Relaxed point defects in BaRaGaTaO6 (F-43m)

Each is one defect in a periodic cell, named by the atoms that it adds and removes. Nearby atoms may have rearranged, and its site needn't be the most stable one. Unless it was free, the lattice is the bulk crystal's, which may come from another functional.

One interstitial Cu atom (Ba6CuGa6O36Ra6Ta6, charge +1), relaxed in r2SCAN:
61
Lattice="4.0598 8.1196 4.0598 -8.1196 4.0598 4.0598 -4.0598 -4.0598 8.1196" pbc="T T T"
Ra -2.009 2.059 2.423
Ta -4.06 0.003 4.058
O -2.044 -0.013 4.102
O -4.079 2.011 4.096
O 0.04 2.068 4.115
Ta -8.111 4.056 4.058
O -6.134 4.063 4.054
Ga -4.092 4.09 4.077
O -1.993 4.095 4.115
Ta 0.046 4.1 4.093
O 0.009 6.088 4.071
Ra -2.043 6.092 6.047
O -4.087 -0.022 6.054
Ra -6.109 2.004 6.073
Ba -2.017 2.035 6.124
O -4.101 4.048 6.082
O -8.139 4.075 6.07
O 0.039 4.08 6.086
Ba -6.108 6.107 6.09
Ba 2.042 6.115 6.103
O -4.071 8.141 6.059
O 0.018 8.139 6.122
O -2.071 4.024 8.046
O -4.11 6.057 8.046
O -4.009 -2.015 8.141
Ta -8.13 0.006 8.122
O -6.079 0.027 8.146
Ga -4.032 0.025 8.123
O -2.01 0.024 8.109
O -8.114 1.989 8.122
O -4.072 2.037 8.098
Ga -8.096 4.04 8.148
O -6.095 4.03 8.104
Ta -4.112 4.021 8.075
Ga 0.028 4.036 8.096
O 0.019 6.11 8.075
Ga -4.091 8.149 8.081
O -2.022 8.142 8.065
O -6.089 8.155 8.13
O -4.072 10.194 8.114
Ba -2.068 6.066 9.667
O -8.111 -0.011 10.14
Ra -10.158 2.033 10.15
Ra -2.035 2.057 10.131
O -4.065 4.06 10.085
Ra -6.07 6.079 10.144
O -4.05 0.011 10.204
Ba -6.089 2.012 10.163
O -8.111 4.049 10.171
O -0.02 4.083 10.16
O -4.042 8.101 10.168
Cu -2 6.09 12.115
O -8.138 2.055 12.182
O -6.111 4.049 12.178
Ga -4.085 4.046 12.181
O -2.045 4.037 12.179
Ta -8.122 4.065 12.175
O -8.104 6.075 12.171
O -4.089 6.081 12.188
O -6.048 8.113 12.183
Ba -6.086 6.089 14.205

One interstitial Cu atom (Ba6CuGa6O36Ra6Ta6, charge +3), loosely relaxed in r2SCAN:
61
Lattice="4.0598 8.1196 4.0598 -8.1196 4.0598 4.0598 -4.0598 -4.0598 8.1196" pbc="T T T"
Ra -2.539 2.011 2.002
Cu 0.01 2.01 2.01
O 0.007 1.991 3.846
O -2.107 -0.004 4.047
Ga -4.08 4.044 4.044
O -1.992 4.011 4.002
O -0.018 6.023 3.978
O -4.142 1.979 4.079
O -6.158 4.07 4.076
Ta -0.011 4.119 4.109
O -0.019 4.003 6.01
O -4.101 -0.061 6.086
Ra -6.085 2.042 6.094
Ba -2.071 2.004 6.055
O -4.005 4.003 6.107
O -8.134 4.234 6.104
Ba -5.572 6.079 6.086
Ra -2.026 6.082 6.085
Ba 1.984 6.12 6.098
O -0.084 8.054 6.092
O -4.007 8.156 6.054
Ga -4.085 0.042 8.039
O -6.177 -0.009 8.108
O -1.984 -0.019 8.095
O -8.171 2.039 8.064
O -4.055 1.991 8.143
O -6.035 4.036 8.104
O -2.025 4.009 8.122
Ga -0.018 4.043 8.106
O -0.04 6.073 8.113
O -6.129 8.097 8.082
Ga -4.045 8.109 8.145
O -2.049 8.105 8.141
Ta -0.058 8.059 8.142
Ga -8.138 3.989 8.166
Ta -4.029 4.003 8.151
O -4 6.028 8.153
O -4.086 10.185 8.166
O -4.072 -2.024 8.293
O -4.055 -0.213 10.096
O -8.21 0.026 10.099
Ba -6.142 1.994 10.115
Ra -2.024 1.967 10.115
O -4.045 4.01 10.127
O -8.124 4.091 10.12
Ra -6.078 6.072 10.097
O -4.108 8.146 10.139
Ra -10.156 2.027 10.158
O -0.025 4.082 10.192
Ba -2.086 6.081 10.159
O -8.074 2.046 12.13
O -6.107 4.043 12.123
Ga -4.115 4.05 12.118
Ta -8.1 4.091 12.124
O -4.155 6.124 12.113
O -6.131 8.139 12.139
Ta -4.13 8.147 12.116
O -2.023 4.056 12.186
O -8.109 6.075 12.157
Ba -6.129 6.06 14.175
Ta -8.143 8.028 16.152

One interstitial Cu atom (Ba6CuGa6O36Ra6Ta6, charge -1), loosely relaxed in r2SCAN:
61
Lattice="4.0598 8.1196 4.0598 -8.1196 4.0598 4.0598 -4.0598 -4.0598 8.1196" pbc="T T T"
Ra -1.838 1.836 1.86
Cu -3.285 3.285 3.215
O -2.018 -0.059 4.04
O -4.213 1.7 3.979
O 0.022 2.028 4.044
O -1.735 4.233 4.027
Ta 0.108 4.055 4.067
O 0.129 6.079 4.056
O -6.25 4.244 4.172
Ga -4.416 4.433 4.52
O -4.027 -0.074 6.045
Ba -2.077 2.063 6.005
Ra -6.048 2.001 6.063
O -8.126 4.028 6.057
O 0.058 4.027 6.056
Ba 2.082 6.043 6.065
Ra -2.03 6.051 6.077
O 0.035 8 6.061
O -4.028 8.195 6.074
Ba -6.172 6.194 6.185
O -4.305 4.254 6.363
O -8.095 2.016 8.012
O -4.087 -2.039 8.072
O -6.069 -0.017 8.057
Ga -4.044 -0.012 8.092
O -2.036 0.101 8.089
O -4.092 2.044 8.113
Ga -8.089 4.002 8.118
O -2.089 4.027 8.111
Ga 0.036 4.028 8.082
O 0.014 5.956 8.093
O -2.005 7.955 8.085
Ta 0.038 7.977 8.097
O -5.981 8.139 8.097
Ga -3.994 8.077 8.09
O -3.975 10.168 8.089
Ta -4.086 4.049 8.248
O -4.064 6.057 8.229
O -6.118 4.017 8.257
O -8.163 0.139 9.868
O -3.998 -0.019 10.136
Ra -10.112 2.002 10.132
Ra -2.025 2.027 10.134
O 0.043 4.03 10.148
Ba -2.003 6.065 10.119
O -4.002 8.139 10.062
Ba -6.117 1.973 10.163
O -4.073 4.036 10.228
O -8.154 4.067 10.183
Ra -6.084 6.07 10.154
O -2.006 4.046 12.147
O -6.042 8.086 12.079
Ta -4.027 8.087 12.06
Ga -4.058 4.005 12.196
O -6.127 4.057 12.189
Ta -8.141 4.153 12.178
O -8.122 6.136 12.168
O -4.019 6.083 12.153
O -8.282 2.233 12.312
Ba -6.004 6.079 14.199
Ta -8.134 8.061 16.179

One interstitial Cu atom (Ba6CuGa6O36Ra6Ta6, atomic moments summing to 0.9 μB), loosely relaxed in r2SCAN:
61
Lattice="4.0598 8.1196 4.0598 -8.1196 4.0598 4.0598 -4.0598 -4.0598 8.1196" pbc="T T T"
Ra -1.832 1.832 1.834
Cu -3.275 3.255 3.247
O -2.02 -0.052 4.037
O 0.025 2.037 4.042
O -4.128 1.776 4.101
O -1.809 4.14 4.12
Ta 0.078 4.07 4.072
O -6.218 4.16 4.138
O 0.068 6.079 4.055
Ga -4.448 4.485 4.487
Ba -2.059 2.049 6.035
O -8.118 4.026 6.044
O -4.034 -0.085 6.056
Ra -6.063 1.995 6.079
O 0.062 4.046 6.064
Ra -2.017 6.073 6.092
Ba 2.072 6.054 6.069
O 0.031 8.062 6.078
O -4.036 8.183 6.072
Ba -6.177 6.195 6.194
O -4.184 4.151 6.269
O -8.097 2.007 8.036
O -4.059 -2.065 8.078
O -6.075 -0.025 8.069
Ga -4.047 -0.008 8.087
O -2.026 0.073 8.102
O -4.081 2.046 8.118
Ga -8.096 4.017 8.113
O -2.078 4.038 8.122
Ga 0.035 4.045 8.086
O 0.022 5.999 8.099
O -1.993 8.012 8.086
Ta 0.03 8.01 8.103
O -6.022 8.127 8.101
Ga -4.009 8.089 8.089
O -3.999 10.16 8.085
O -6.097 4.034 8.188
Ta -4.079 4.051 8.221
O -4.067 6.051 8.163
O -8.167 0.079 9.902
Ra -10.12 2.016 10.118
Ra -2.035 2.023 10.133
O 0.038 4.029 10.142
Ra -6.085 6.077 10.146
Ba -2.007 6.073 10.114
O -4.013 8.117 10.068
O -4.037 -0.015 10.152
Ba -6.12 1.982 10.159
O -4.076 4.036 10.19
O -8.138 4.067 10.182
O -2.007 4.03 12.135
O -4.021 6.08 12.139
O -6.044 8.095 12.09
Ta -4.035 8.092 12.07
Ga -4.076 4.03 12.184
O -6.125 4.068 12.189
Ta -8.135 4.163 12.183
O -8.12 6.129 12.169
O -8.229 2.211 12.286
Ba -6.009 6.087 14.204
Ta -8.139 8.055 16.171

One interstitial Cu atom (Ba6CuGa6O36Ra6Ta6, charge +2, atomic moments summing to 0.9 μB), loosely relaxed in r2SCAN:
61
Lattice="4.0598 8.1196 4.0598 -8.1196 4.0598 4.0598 -4.0598 -4.0598 8.1196" pbc="T T T"
Ra -2.498 2.012 1.999
Cu 0.019 2.013 2.011
O -0.003 1.996 3.942
O -2.114 -0.005 4.047
Ga -4.079 4.042 4.043
O -2.008 4.016 4.009
O -0.016 6.023 4.002
O -4.141 1.983 4.071
O -6.147 4.071 4.074
Ta -0.011 4.084 4.082
O -0.019 4.023 6.015
O -4.01 8.146 6.047
O -4.101 -0.034 6.082
Ra -6.106 2.041 6.093
Ba -2.05 2.003 6.05
O -4.009 4.008 6.103
O -8.144 4.141 6.097
Ba -5.604 6.079 6.09
Ra -2.016 6.077 6.084
Ba 1.998 6.11 6.089
O -0.081 8.061 6.099
O -6.181 -0.008 8.107
Ga -4.084 0.018 8.067
O -1.979 -0.019 8.098
O -8.166 2.029 8.087
O -4.053 2.002 8.121
Ga -8.14 4.013 8.138
O -6.033 4.037 8.104
Ta -4.027 4 8.147
O -2.026 4.011 8.117
Ga -0.017 4.043 8.106
O -4.004 6.032 8.146
O -0.042 6.077 8.113
O -6.119 8.095 8.079
Ga -4.048 8.12 8.136
O -2.051 8.106 8.137
O -4.082 10.185 8.142
O -4.084 -2.028 8.2
Ta -0.058 8.061 8.151
O -4.063 -0.114 10.106
O -8.21 0.018 10.102
Ba -6.122 1.983 10.116
Ra -2.026 1.985 10.125
O -4.051 4.015 10.124
O -8.119 4.065 10.124
Ra -6.095 6.082 10.1
O -4.106 8.138 10.139
Ra -10.176 2.031 10.151
O -0.019 4.064 10.189
Ba -2.065 6.073 10.163
O -8.078 2.043 12.133
O -6.103 4.037 12.124
Ga -4.107 4.035 12.126
Ta -0.028 4.003 12.122
Ta -8.097 4.088 12.115
O -4.15 6.12 12.121
O -6.129 8.137 12.144
Ta -4.129 8.152 12.118
O -2.038 4.055 12.186
O -8.109 6.069 12.153
Ba -6.143 6.064 14.177
